Relaxed structures: Fm-3m CdF2(110) on Fd-3m Ca2Nb2O7(110)

4 cells of CdF2(110) on 1 of Ca2Nb2O7(110), with [1-10] along [1-10]; the film is strained by −3.2% and −3.2% in the plane and +3.9% along its normal. The learned potential PET-MAD placed the film on the substrate, for up to three pairs of terminations. DFT then relaxed up to 6 Å on each side of the interface, with the rest of the substrate held and the rest of the film rigid, and the same atoms of each slab alone.

The interface (20 Ca, 40 Cd, 80 F, 20 Nb and 70 O atoms), relaxed in r2SCAN+rVV10:
230
Lattice="7.3645 0 0 0 10.415 0 0 0 51.84" pbc="T T F"
O 1.492 2.868 6.715
O 5.863 2.868 6.723
Nb 7.36 3.786 7.216
Ca 3.673 4.006 7.271
O 1.39 5.416 7.485
O 5.986 5.421 7.484
O 3.684 6.147 8.673
Ca 1.875 1.319 8.924
Ca 5.483 1.318 8.927
O 0 7.291 8.948
O 3.678 2.783 8.994
O 0.001 3.284 9.025
Nb 1.745 6.417 9.039
Nb 5.614 6.416 9.041
O 3.681 10.117 8.984
O 7.363 0.307 9.194
O 2.253 7.931 10.196
O 5.115 7.932 10.199
O 1.471 5.232 10.432
O 5.891 5.231 10.433
Nb 3.682 9.238 10.577
Ca 0.001 9.172 10.735
Nb 0 3.808 10.915
Ca 3.682 3.805 10.957
O 1.462 2.675 11.228
O 5.9 2.676 11.225
O 2.259 0.065 11.252
O 5.102 0.066 11.255
O 0 0.596 12.66
Nb 1.841 1.302 12.66
Nb 5.523 1.302 12.66
O 3.682 2.008 12.66
O 0 4.612 12.66
O 3.682 5.207 12.66
Ca 1.841 6.509 12.66
Ca 5.523 6.509 12.66
O 0 7.811 12.66
O 3.682 8.407 12.66
O 2.262 0 14.08
O 5.102 0 14.08
O 1.42 2.604 14.08
O 5.945 2.604 14.08
Nb 0 3.906 14.501
Ca 3.682 3.906 14.501
Ca 0 9.113 14.501
Nb 3.682 9.113 14.501
O 1.42 5.207 14.922
O 5.945 5.207 14.922
O 2.262 7.811 14.922
O 5.102 7.811 14.922
O 0 0 16.342
Ca 1.841 1.302 16.342
Ca 5.523 1.302 16.342
O 3.682 2.604 16.342
O 0 3.2 16.342
O 3.682 5.803 16.342
Nb 1.841 6.509 16.342
Nb 5.523 6.509 16.342
O 0 7.215 16.342
O 3.682 9.819 16.342
O 1.42 5.207 17.762
O 5.945 5.207 17.762
O 2.262 7.811 17.762
O 5.102 7.811 17.762
Nb 0 3.906 18.183
Ca 3.682 3.906 18.183
Ca 0 9.113 18.183
Nb 3.682 9.113 18.183
O 2.262 0 18.605
O 5.102 0 18.605
O 1.42 2.604 18.605
O 5.945 2.604 18.605
O 3.682 5.294 19.933
O 0.016 0.634 19.996
Nb 5.573 1.225 19.992
Nb 1.926 1.267 19.991
O 3.693 2.059 20.002
O 0.001 4.677 20.034
Ca 1.881 6.639 19.958
Ca 5.482 6.641 19.958
O 3.682 8.479 20.023
O 7.364 7.877 20.062
O 2.257 0.05 21.425
O 5.098 0.051 21.421
O 1.425 2.647 21.436
O 5.944 2.646 21.439
Ca 3.694 3.878 21.638
Nb 0.002 3.821 21.775
Ca 0.009 9.165 22.006
O 1.565 5.256 22.17
O 5.804 5.258 22.171
Nb 3.681 9.256 22.161
O 2.246 7.952 22.514
O 5.119 7.956 22.517
O 7.362 0.38 23.432
O 3.681 2.825 23.545
Ca 1.881 1.401 23.596
Ca 5.478 1.398 23.596
Nb 1.77 6.389 23.592
Nb 5.598 6.393 23.592
O 0.002 3.648 23.683
O 0.002 7.209 23.713
O 3.679 10.162 23.713
O 3.684 6.19 23.965
O 1.494 5.445 25.25
O 5.874 5.446 25.249
Ca 3.683 3.945 25.392
O 1.513 2.685 25.639
O 5.852 2.686 25.637
Nb 0 3.75 25.64
F 3.684 7.795 27.178
F 0.001 0.045 27.311
F 3.684 0.054 27.267
F 0.001 4.996 27.287
F 3.684 5.201 27.329
Cd 1.852 6.529 27.298
Cd 5.515 6.529 27.298
F 0.001 7.709 27.275
Cd 1.852 1.303 27.435
Cd 5.515 1.304 27.434
F 3.683 2.672 27.369
F 0.001 2.661 27.623
F 1.857 7.792 29.247
F 5.51 7.792 29.246
Cd 0.001 9.111 29.182
Cd 3.684 9.111 29.155
F 1.851 0.01 29.314
F 5.516 0.012 29.313
Cd 3.683 3.936 29.329
F 1.806 5.259 29.273
F 5.56 5.258 29.273
F 1.881 2.59 29.4
F 5.484 2.589 29.401
Cd 0.001 3.907 29.476
F 0.002 7.859 31.222
F 3.684 7.864 31.235
Cd 1.857 1.281 31.297
Cd 5.512 1.281 31.297
F 0.002 2.616 31.331
F 3.685 2.642 31.322
F 0.002 5.229 31.313
F 3.683 5.218 31.25
Cd 1.85 6.557 31.261
Cd 5.518 6.557 31.261
F 0.002 10.386 31.254
F 3.684 10.376 31.256
F 1.842 0.036 33.242
F 5.524 0.036 33.242
F 1.843 2.599 33.24
F 5.525 2.599 33.24
Cd 0.001 3.921 33.241
Cd 3.684 3.921 33.241
F 1.842 5.244 33.242
F 5.524 5.244 33.242
F 1.843 7.806 33.24
F 5.525 7.806 33.24
Cd 0.001 9.128 33.241
Cd 3.684 9.128 33.241
Cd 1.842 1.317 35.217
Cd 5.525 1.317 35.217
F 0.001 2.64 35.218
F 3.683 2.64 35.218
F 0.002 5.202 35.215
F 3.684 5.202 35.215
Cd 1.842 6.525 35.217
Cd 5.525 6.525 35.217
F 0.001 7.848 35.218
F 3.683 7.848 35.218
F 0.002 10.41 35.215
F 3.684 10.41 35.215
F 1.842 0.036 37.193
F 5.524 0.036 37.193
F 1.843 2.599 37.191
F 5.525 2.599 37.191
Cd 0.001 3.921 37.192
Cd 3.684 3.921 37.192
F 1.842 5.244 37.193
F 5.524 5.244 37.193
F 1.843 7.806 37.191
F 5.525 7.806 37.191
Cd 0.001 9.128 37.192
Cd 3.684 9.128 37.192
Cd 1.842 1.317 39.167
Cd 5.525 1.317 39.167
F 0.001 2.64 39.168
F 3.683 2.64 39.168
F 0.002 5.202 39.166
F 3.684 5.202 39.166
Cd 1.842 6.525 39.167
Cd 5.525 6.525 39.167
F 0.001 7.848 39.168
F 3.683 7.848 39.168
F 0.002 10.41 39.166
F 3.684 10.41 39.166
F 1.842 0.041 41.142
F 5.524 0.041 41.142
F 1.843 2.594 41.14
F 5.525 2.594 41.14
Cd 0.001 3.922 41.11
Cd 3.683 3.922 41.11
F 1.842 5.249 41.142
F 5.524 5.249 41.142
F 1.843 7.801 41.14
F 5.525 7.801 41.14
Cd 0.001 9.129 41.11
Cd 3.683 9.129 41.11
F 0.001 0.004 43.066
F 3.684 0.004 43.066
F 0.002 2.63 43.065
F 3.684 2.63 43.065
F 0.001 5.212 43.066
F 3.684 5.212 43.066
F 0.002 7.837 43.065
F 3.684 7.837 43.065
Cd 1.843 1.318 43.19
Cd 5.525 1.318 43.19
Cd 1.843 6.526 43.19
Cd 5.525 6.526 43.19
Cd 0.001 3.92 44.935
Cd 3.683 3.92 44.935
Cd 0.001 9.127 44.935
Cd 3.683 9.127 44.935
F 1.842 2.644 45.121
F 5.525 2.644 45.121
F 1.84 5.196 45.121
F 5.522 5.196 45.121
F 1.842 7.852 45.121
F 5.525 7.852 45.121
F 1.84 10.404 45.121
F 5.522 10.404 45.121

The strained slab of Fm-3m CdF2(110) alone (40 Cd and 80 F atoms), relaxed in r2SCAN+rVV10:
120
Lattice="7.3645 0 0 0 10.415 0 0 0 32" pbc="T T F"
F 0.003 0.056 7.096
F 3.685 0.056 7.096
F 0.003 2.606 7.096
F 3.685 2.606 7.094
F 0.003 5.263 7.096
F 3.685 5.263 7.096
F 0.003 7.812 7.094
F 3.685 7.812 7.094
Cd 1.844 1.331 7.276
Cd 5.526 1.331 7.276
Cd 1.844 6.538 7.275
Cd 5.526 6.538 7.275
Cd 0.003 3.935 9.032
Cd 3.685 3.934 9.031
Cd 0.003 9.141 9.031
Cd 3.685 9.141 9.031
F 1.844 0.038 9.136
F 5.526 0.038 9.136
F 1.843 2.623 9.136
F 5.526 2.623 9.136
F 1.844 5.247 9.136
F 5.526 5.246 9.136
F 1.844 7.829 9.135
F 5.526 7.829 9.135
F 0.002 0.001 11.063
F 3.685 0.002 11.062
Cd 1.844 1.331 11.098
Cd 5.526 1.331 11.098
F 0.003 2.66 11.061
F 3.685 2.66 11.062
F 0.003 5.21 11.063
F 3.685 5.21 11.063
Cd 1.844 6.538 11.099
Cd 5.526 6.538 11.099
F 0.003 7.867 11.062
F 3.685 7.867 11.062
F 1.843 0.051 13.039
F 5.526 0.051 13.039
F 1.844 2.613 13.037
F 5.526 2.613 13.037
Cd 0.003 3.935 13.038
Cd 3.685 3.935 13.038
F 1.843 5.258 13.039
F 5.526 5.258 13.039
F 1.844 7.82 13.037
F 5.526 7.82 13.037
Cd 0.003 9.143 13.038
Cd 3.685 9.143 13.038
F 0.003 0.009 15.012
F 3.685 0.009 15.012
Cd 1.844 1.331 15.014
Cd 5.526 1.331 15.014
F 0.002 2.654 15.015
F 3.684 2.654 15.015
F 0.003 5.216 15.012
F 3.685 5.216 15.012
Cd 1.844 6.539 15.014
Cd 5.526 6.539 15.014
F 0.002 7.862 15.015
F 3.684 7.862 15.015
F 1.843 0.051 16.99
F 5.526 0.051 16.99
F 1.844 2.613 16.988
F 5.526 2.613 16.988
Cd 0.003 3.935 16.989
Cd 3.685 3.935 16.989
F 1.843 5.258 16.99
F 5.526 5.258 16.99
F 1.844 7.82 16.988
F 5.526 7.82 16.988
Cd 0.003 9.143 16.989
Cd 3.685 9.143 16.989
F 0.003 0.009 18.963
F 3.685 0.009 18.963
Cd 1.844 1.331 18.964
Cd 5.526 1.331 18.964
F 0.002 2.654 18.965
F 3.684 2.654 18.965
F 0.003 5.216 18.963
F 3.685 5.216 18.963
Cd 1.844 6.539 18.964
Cd 5.526 6.539 18.964
F 0.002 7.862 18.965
F 3.684 7.862 18.965
F 1.843 0.055 20.939
F 5.525 0.055 20.939
F 1.844 2.608 20.937
F 5.526 2.608 20.937
Cd 0.002 3.936 20.907
Cd 3.685 3.936 20.907
F 1.843 5.263 20.939
F 5.525 5.263 20.939
F 1.844 7.816 20.937
F 5.526 7.816 20.937
Cd 0.002 9.144 20.907
Cd 3.685 9.144 20.907
F 0.003 0.018 22.863
F 3.685 0.018 22.863
F 0.004 2.644 22.862
F 3.686 2.644 22.862
F 0.003 5.226 22.863
F 3.685 5.226 22.863
F 0.004 7.851 22.862
F 3.686 7.851 22.862
Cd 1.844 1.332 22.987
Cd 5.526 1.332 22.987
Cd 1.844 6.54 22.987
Cd 5.526 6.54 22.987
Cd 0.002 3.934 24.733
Cd 3.684 3.934 24.733
Cd 0.002 9.141 24.733
Cd 3.684 9.141 24.733
F 1.841 0.003 24.918
F 5.523 0.003 24.918
F 1.844 2.658 24.918
F 5.526 2.658 24.918
F 1.841 5.21 24.918
F 5.523 5.21 24.918
F 1.844 7.866 24.918
F 5.526 7.866 24.918
